Relaxed structures from a DFT study of the etch step (*Ge)2(*SiH)SiF + HF(g) + H2O(g) → (*Ge)(*SiH)SiF2 + *GeH + H2O(g) (HF breaking the Si-Ge back bond, with H2O as the proton's relay; Ge in place of two of the site's Si neighbours) on Si(100)-(2×1), with one H on each dimer atom

They can include metastable forms and reference structures, such as a clean host or a free molecule. Learned potentials proposed many of the starting structures, and made any amorphous part.

A slab (F2Ge2H26OSi54), relaxed in r2SCAN+rVV10 with the first 32 atoms held:
85
Lattice="10.8715 0 0 0 10.8715 0 0 0 25" pbc="T T F"
H 0.806 0.806 6.005
H 6.239 0.804 6
H 1.912 1.912 6.005
H 7.35 1.914 6
H 3.524 3.524 6.005
H 8.957 3.522 6
H 4.63 4.63 6.005
H 10.068 4.632 6
H 0.804 6.239 6
H 6.242 6.242 6.005
H 7.348 7.348 6.005
H 1.914 7.35 6
H 3.522 8.957 6
H 8.959 8.959 6.005
H 4.632 10.068 6
H 10.066 10.066 6.005
Si 0 0 6.928
Si 5.436 0 6.928
Si 2.718 2.718 6.928
Si 8.154 2.718 6.928
Si 0 5.436 6.928
Si 5.436 5.436 6.928
Si 2.718 8.154 6.928
Si 8.154 8.154 6.928
Si 4.077 1.359 8.287
Si 9.513 1.359 8.287
Si 1.359 4.077 8.287
Si 6.795 4.077 8.287
Si 4.077 6.795 8.287
Si 9.513 6.795 8.287
Si 1.359 9.513 8.287
Si 6.795 9.513 8.287
Si 8.131 0.023 9.644
Si 5.461 2.693 9.644
Si 10.851 2.741 9.643
Si 8.172 5.415 9.642
Si 2.697 5.458 9.646
Si 0.022 8.134 9.64
Si 5.41 8.175 9.644
Si 2.74 10.85 9.642
Si 1.359 1.358 10.921
Si 4.082 4.075 10.92
Si 6.788 6.791 10.922
Si 9.514 9.515 10.919
Si 6.794 1.354 11.088
Si 9.511 4.079 11.075
Si 1.364 6.805 11.078
Si 4.071 9.51 11.082
Si 2.736 2.704 12.232
Si 5.44 5.423 12.244
Si 8.147 8.158 12.229
Si 0.006 10.866 12.24
Si 8.164 2.715 12.479
Si 10.857 5.462 12.46
Si 2.7 8.173 12.489
Si 5.433 10.858 12.485
Si 9.587 1.279 13.719
Si 4.001 1.414 13.728
Ge 1.41 4.009 13.744
Si 6.739 4.145 13.722
Si 9.434 6.879 13.714
Si 6.871 9.433 13.728
Si 1.285 9.597 13.749
Ge 4.15 6.747 13.782
Si 4.975 3.178 14.938
Si 7.669 5.935 14.944
Si 10.349 8.674 14.932
Si 8.65 10.373 14.935
Si 2.212 0.506 14.97
Si 0.49 2.177 14.966
Si 3.272 4.869 14.954
Si 5.994 7.656 14.992
F 2.822 8.308 16.08
H 5.336 2.814 16.341
H 8.075 5.543 16.328
H 10.684 8.297 16.34
H 8.275 10.749 16.331
H 2.592 0.166 16.368
H 0.103 2.564 16.355
H 5.657 8.029 16.393
F 2.873 5.17 16.511
H 2.405 7.929 16.869
H 1.994 6.264 17.767
H 0.799 7.214 17.949
O 1.756 7.163 18.037

A slab (F2Ge2H26OSi54), relaxed in r2SCAN+rVV10 with the first 32 atoms held:
85
Lattice="10.8715 0 0 0 10.8715 0 0 0 25" pbc="T T F"
H 0.806 0.806 6.005
H 6.239 0.804 6
H 1.912 1.912 6.005
H 7.35 1.914 6
H 3.524 3.524 6.005
H 8.957 3.522 6
H 4.63 4.63 6.005
H 10.068 4.632 6
H 0.804 6.239 6
H 6.242 6.242 6.005
H 7.348 7.348 6.005
H 1.914 7.35 6
H 3.522 8.957 6
H 8.959 8.959 6.005
H 4.632 10.068 6
H 10.066 10.066 6.005
Si 0 0 6.928
Si 5.436 0 6.928
Si 2.718 2.718 6.928
Si 8.154 2.718 6.928
Si 0 5.436 6.928
Si 5.436 5.436 6.928
Si 2.718 8.154 6.928
Si 8.154 8.154 6.928
Si 4.077 1.359 8.287
Si 9.513 1.359 8.287
Si 1.359 4.077 8.287
Si 6.795 4.077 8.287
Si 4.077 6.795 8.287
Si 9.513 6.795 8.287
Si 1.359 9.513 8.287
Si 6.795 9.513 8.287
Si 8.132 0.022 9.643
Si 5.46 2.694 9.643
Si 10.852 2.744 9.642
Si 8.173 5.417 9.641
Si 2.697 5.457 9.648
Si 0.022 8.133 9.643
Si 5.409 8.173 9.644
Si 2.738 10.848 9.641
Si 1.361 1.36 10.918
Si 4.083 4.075 10.924
Si 6.789 6.792 10.922
Si 9.514 9.515 10.92
Si 6.796 1.357 11.084
Si 9.521 4.09 11.075
Si 1.36 6.8 11.083
Si 4.062 9.5 11.079
Si 0.006 0.001 12.236
Si 2.734 2.705 12.234
Si 5.441 5.426 12.246
Si 8.148 8.155 12.231
Si 8.173 2.726 12.465
Si 10.861 5.464 12.483
Si 2.692 8.163 12.498
Si 5.426 10.852 12.465
Si 9.589 1.294 13.71
Si 4.003 1.399 13.713
Si 6.752 4.147 13.713
Si 9.435 6.892 13.734
Si 6.857 9.435 13.712
Si 1.268 9.591 13.749
Ge 1.426 4.009 13.764
Ge 4.142 6.731 13.794
Si 5.007 3.145 14.917
Si 7.661 5.942 14.947
Si 10.309 8.718 14.942
Si 8.616 10.407 14.912
Si 2.22 0.489 14.964
Si 0.498 2.169 14.969
Si 3.314 4.83 14.972
Si 5.983 7.665 14.988
F 2.315 7.779 16.201
H 5.373 2.778 16.318
H 8.061 5.552 16.337
H 8.236 10.79 16.305
H 2.61 0.116 16.354
H 0.113 2.548 16.364
H 1.638 7.147 16.428
H 5.631 8.049 16.385
H 10.597 8.413 16.372
F 2.986 5.048 16.551
O 0.524 5.964 16.638
H 0.963 5.227 17.076
H 10.558 6.113 17.088

A slab (F2Ge2H26OSi54), relaxed in r2SCAN+rVV10 with the first 32 atoms held:
85
Lattice="10.8715 0 0 0 10.8715 0 0 0 25" pbc="T T F"
H 0.806 0.806 6.005
H 6.239 0.804 6
H 1.912 1.912 6.005
H 7.35 1.914 6
H 3.524 3.524 6.005
H 8.957 3.522 6
H 4.63 4.63 6.005
H 10.068 4.632 6
H 0.804 6.239 6
H 6.242 6.242 6.005
H 7.348 7.348 6.005
H 1.914 7.35 6
H 3.522 8.957 6
H 8.959 8.959 6.005
H 4.632 10.068 6
H 10.066 10.066 6.005
Si 0 0 6.928
Si 5.436 0 6.928
Si 2.718 2.718 6.928
Si 8.154 2.718 6.928
Si 0 5.436 6.928
Si 5.436 5.436 6.928
Si 2.718 8.154 6.928
Si 8.154 8.154 6.928
Si 4.077 1.359 8.287
Si 9.513 1.359 8.287
Si 1.359 4.077 8.287
Si 6.795 4.077 8.287
Si 4.077 6.795 8.287
Si 9.513 6.795 8.287
Si 1.359 9.513 8.287
Si 6.795 9.513 8.287
Si 8.126 0.022 9.643
Si 5.46 2.688 9.643
Si 10.852 2.741 9.643
Si 8.174 5.415 9.639
Si 2.699 5.458 9.644
Si 0.022 8.135 9.639
Si 5.411 8.177 9.648
Si 2.741 10.852 9.646
Si 1.362 1.364 10.926
Si 4.079 4.069 10.917
Si 6.795 6.794 10.921
Si 9.51 9.513 10.915
Si 6.779 1.339 11.09
Si 9.509 4.077 11.073
Si 1.373 6.814 11.074
Si 4.078 9.52 11.089
Si 10.864 0.004 12.232
Si 2.739 2.708 12.245
Si 5.453 5.409 12.228
Si 8.149 8.16 12.237
Si 10.865 5.467 12.441
Si 8.149 2.703 12.462
Si 2.71 8.185 12.492
Si 5.427 10.854 12.521
Si 9.568 1.281 13.71
Ge 1.402 4.026 13.74
Si 6.736 4.126 13.713
Si 9.448 6.867 13.701
Si 1.28 9.62 13.737
Si 3.986 1.42 13.762
Ge 4.182 6.744 13.752
Si 6.875 9.416 13.757
Si 3.268 4.899 14.936
Si 7.702 5.891 14.924
Si 10.354 8.667 14.919
Si 8.657 10.372 14.947
Si 2.163 0.547 14.981
Si 0.448 2.211 14.95
Si 4.963 3.194 14.956
Si 6.038 7.605 14.998
F 4.087 9.496 15.527
H 3.54 8.944 16.127
H 0.05 2.602 16.335
H 8.111 5.488 16.303
H 10.724 8.279 16.325
H 8.305 10.746 16.348
H 2.415 0.251 16.418
H 5.331 2.853 16.362
H 5.754 7.857 16.437
F 2.878 5.352 16.465
H 1.726 8.27 16.822
H 2.785 7.153 16.907
O 2.663 8.111 17
